Relaxed point defects in LiSi2N3 (Cc)

Each is one defect in a periodic cell, named by the atoms that it adds and removes. Nearby atoms may have rearranged, and its site needn't be the most stable one. Unless it was free, the lattice is the bulk crystal's, which may come from another functional.

One interstitial H atom (HLi4N12Si8, net moment 1 μB), relaxed in r2SCAN with the lattice free:
25
Lattice="0.0081 5.2581 -0.0107 4.5695 -13.1383 0.084 1.3769 -13.1239 -9.5233" pbc="T T T"
Si 4.422 -18.034 -9.469
Si 2.906 -15.278 -9.451
N 4.471 -18.182 -7.717
N 2.766 -15.175 -7.681
N 1.661 -7.209 -7.596
Li 4.535 -16.123 -7.16
Si 2.912 -13.47 -7.112
Si 1.413 -5.616 -7.048
H 1.159 -9.209 -6.287
N 3.014 -13.337 -5.317
N 1.214 -5.86 -5.212
N 4.75 -16.387 -5.146
Li 3.044 -10.092 -4.757
Si 1.466 -7.528 -4.705
Si 4.48 -12.708 -4.581
N 1.536 -2.455 -2.961
N 4.3 -12.568 -2.813
N 3.276 -9.921 -2.836
Li 1.586 -5.677 -2.401
Si 4.541 -10.873 -2.286
Si 3.009 -8.373 -2.253
N 4.616 -10.711 -0.53
N 2.829 -8.471 -0.479
N 1.774 -0.595 -0.496
Li 0.093 0.425 0
